Relaxed structures: Pm-3m ScAl3(111) on P-3m1 MgBr2(0001)

4 cells of ScAl3(111) on 9 of MgBr2(0001), with [01-1] along [11-20]; the film is strained by −0.6% and −0.6% in the plane and +0.5% along its normal. The learned potential PET-MAD placed the film on the substrate, for up to three pairs of terminations. DFT then relaxed up to 6 Å on each side of the interface, with the rest of the substrate held and the rest of the film rigid, and the same atoms of each slab alone.

The interface (60 Al, 54 Br, 27 Mg and 20 Sc atoms), relaxed in r2SCAN+rVV10:
161
Lattice="11.4709 0 0 -5.7354 9.9341 0 0 0 43.2" pbc="T T F"
Br 1.914 1.105 7.39
Br 5.737 1.105 7.39
Br 9.561 1.105 7.39
Br 0.002 4.416 7.39
Br 3.826 4.416 7.39
Br 7.649 4.416 7.39
Br -1.91 7.728 7.39
Br 1.914 7.728 7.39
Br 5.737 7.728 7.39
Mg 0 0.002 8.893
Mg 3.824 0.002 8.893
Mg 7.648 0.002 8.893
Mg -1.912 3.314 8.893
Mg 1.912 3.314 8.893
Mg 5.736 3.314 8.893
Mg -3.823 6.625 8.893
Mg 0 6.625 8.893
Mg 3.824 6.625 8.893
Br 0.003 2.209 10.388
Br 3.826 2.209 10.388
Br 7.65 2.209 10.388
Br -1.909 5.52 10.388
Br 1.914 5.52 10.388
Br 5.738 5.52 10.388
Br -3.821 8.832 10.388
Br 0.002 8.832 10.388
Br 3.826 8.832 10.388
Br 1.912 1.104 13.648
Br 5.735 1.104 13.648
Br 9.559 1.104 13.648
Br 0 4.415 13.648
Br 3.824 4.415 13.648
Br 7.647 4.415 13.648
Br -1.912 7.726 13.648
Br 1.912 7.726 13.648
Br 5.735 7.726 13.648
Mg 0 0 15.145
Mg 3.824 0 15.145
Mg 7.647 0 15.145
Mg -1.912 3.311 15.145
Mg 1.912 3.311 15.145
Mg 5.735 3.311 15.145
Mg -3.824 6.623 15.145
Mg 0 6.623 15.145
Mg 3.824 6.623 15.145
Br 0 2.208 16.642
Br 3.824 2.208 16.642
Br 7.647 2.208 16.642
Br -1.912 5.519 16.642
Br 1.912 5.519 16.642
Br 5.735 5.519 16.642
Br -3.824 8.83 16.642
Br 0 8.83 16.642
Br 3.824 8.83 16.642
Br 1.918 1.1 19.764
Br 5.735 1.089 19.788
Br 9.549 1.099 19.767
Br -0.001 4.438 19.824
Br 3.816 4.412 19.785
Br 7.651 4.41 19.785
Br -1.887 7.706 19.829
Br 1.885 7.706 19.834
Br 5.733 7.71 19.765
Mg 5.735 9.927 21.238
Mg 1.911 3.298 21.279
Mg 5.733 3.304 21.271
Mg 9.556 3.299 21.279
Mg 3.828 6.615 21.286
Mg 7.639 6.616 21.282
Mg -1.918 9.932 21.284
Mg 1.913 9.932 21.289
Mg -0.002 6.615 21.377
Br -0.001 2.188 22.751
Br 3.818 2.199 22.764
Br 7.648 2.2 22.767
Br -1.947 5.49 22.827
Br 1.943 5.489 22.831
Br 5.735 5.514 22.766
Br -3.838 8.829 22.753
Br 3.836 8.83 22.757
Br -0.004 8.864 22.838
Al 1.396 2.388 26.313
Al 4.304 2.406 26.331
Al 7.122 2.395 26.321
Al 10.033 2.399 26.329
Al -0.033 4.821 26.347
Al 5.704 4.83 26.336
Al -1.482 7.362 26.329
Al 1.441 7.378 26.345
Al 4.263 7.358 26.317
Al 7.165 7.369 26.329
Al -2.899 9.805 26.329
Al 2.838 9.806 26.331
Sc 2.841 4.867 26.467
Sc 8.586 4.866 26.47
Sc -0.021 9.825 26.461
Sc 5.715 9.83 26.479
Al -0.026 1.574 28.77
Sc 2.844 1.557 28.829
Al 5.709 1.573 28.77
Sc 8.574 1.558 28.829
Al -1.438 4.024 28.773
Al 1.394 4.028 28.771
Al 4.299 4.024 28.772
Al 7.127 4.029 28.773
Al -2.895 6.54 28.771
Sc -0.027 6.522 28.822
Al 2.843 6.54 28.77
Sc 5.709 6.52 28.828
Al -4.302 8.991 28.771
Al -1.474 8.999 28.77
Al 1.431 8.993 28.77
Al 4.259 8.997 28.77
Al 1.416 0.721 31.164
Al 4.282 0.725 31.168
Al 7.151 0.721 31.164
Al 10.018 0.725 31.168
Sc -0.017 3.206 31.166
Al 2.85 3.203 31.169
Sc 5.718 3.206 31.166
Al 8.585 3.203 31.169
Al -1.452 5.688 31.164
Al 1.414 5.692 31.168
Al 4.284 5.688 31.164
Al 7.15 5.692 31.168
Sc -2.885 8.173 31.166
Al -0.018 8.17 31.169
Sc 2.85 8.173 31.166
Al 5.717 8.17 31.169
Sc 2.848 4.86 33.486
Sc 8.583 4.86 33.486
Sc -0.02 9.827 33.486
Sc 5.715 9.827 33.486
Al 1.405 2.382 33.553
Al 4.291 2.383 33.552
Al 7.14 2.382 33.553
Al 10.026 2.383 33.552
Al -0.02 4.85 33.551
Al 5.716 4.85 33.551
Al -1.463 7.349 33.553
Al 1.423 7.35 33.552
Al 4.272 7.349 33.553
Al 7.159 7.35 33.552
Al -2.887 9.817 33.551
Al 2.848 9.817 33.551
Sc 2.844 1.548 35.873
Sc 8.58 1.548 35.873
Sc -0.023 6.515 35.873
Sc 5.712 6.515 35.873
Al -0.022 1.57 35.961
Al 5.713 1.57 35.961
Al -1.434 4.021 35.96
Al 1.395 4.023 35.959
Al 4.301 4.021 35.96
Al 7.13 4.023 35.959
Al -2.89 6.537 35.961
Al 2.845 6.537 35.961
Al -4.302 8.988 35.96
Al -1.473 8.99 35.959
Al 1.433 8.988 35.96
Al 4.263 8.99 35.959

The strained slab of Pm-3m ScAl3(111) alone (60 Al and 20 Sc atoms), relaxed in r2SCAN+rVV10:
80
Lattice="11.4709 0 0 -5.7354 9.9341 0 0 0 23.04" pbc="T T F"
Al 1.39 2.394 6.659
Al 4.294 2.406 6.67
Al 7.125 2.394 6.659
Al 10.029 2.406 6.67
Al -0.036 4.84 6.67
Al 5.699 4.84 6.67
Al -1.478 7.361 6.659
Al 1.426 7.373 6.67
Al 4.257 7.361 6.659
Al 7.161 7.373 6.67
Al -2.904 9.807 6.67
Al 2.831 9.807 6.67
Sc 2.841 4.867 6.839
Sc 8.577 4.867 6.839
Sc -0.026 9.834 6.839
Sc 5.709 9.834 6.839
Al -0.03 1.578 9.126
Al 5.705 1.578 9.126
Al -1.439 4.027 9.127
Al 1.387 4.033 9.127
Al 4.296 4.027 9.127
Al 7.123 4.033 9.127
Al -2.898 6.545 9.126
Al 2.837 6.545 9.126
Al -4.307 8.994 9.127
Al -1.48 9 9.127
Al 1.428 8.994 9.127
Al 4.255 9 9.127
Sc 2.837 1.559 9.178
Sc 8.572 1.559 9.178
Sc -0.031 6.526 9.178
Sc 5.704 6.526 9.178
Al 1.412 0.724 11.517
Al 4.278 0.728 11.52
Al 7.147 0.724 11.517
Al 10.013 0.728 11.52
Sc -0.022 3.209 11.519
Al 2.845 3.206 11.522
Sc 5.714 3.209 11.519
Al 8.581 3.206 11.522
Al -1.456 5.691 11.517
Al 1.41 5.695 11.52
Al 4.279 5.691 11.517
Al 7.146 5.695 11.52
Sc -2.889 8.176 11.519
Al -0.022 8.173 11.522
Sc 2.846 8.176 11.519
Al 5.713 8.173 11.522
Sc 2.844 4.864 13.839
Sc 8.579 4.864 13.839
Sc -0.024 9.831 13.839
Sc 5.711 9.831 13.839
Al 1.4 2.386 13.906
Al 4.287 2.386 13.905
Al 7.136 2.386 13.906
Al 10.022 2.386 13.905
Al -0.024 4.853 13.904
Al 5.712 4.853 13.904
Al -1.467 7.353 13.906
Al 1.419 7.353 13.905
Al 4.268 7.353 13.906
Al 7.154 7.353 13.905
Al -2.892 9.82 13.904
Al 2.844 9.82 13.904
Sc 2.84 1.551 16.226
Sc 8.576 1.551 16.226
Sc -0.027 6.518 16.226
Sc 5.708 6.518 16.226
Al -0.026 1.573 16.313
Al 5.709 1.573 16.313
Al -1.438 4.024 16.313
Al 1.391 4.027 16.312
Al 4.297 4.024 16.313
Al 7.126 4.027 16.312
Al -2.894 6.54 16.313
Al 2.841 6.54 16.313
Al -4.306 8.991 16.313
Al -1.477 8.994 16.312
Al 1.429 8.991 16.313
Al 4.258 8.994 16.312
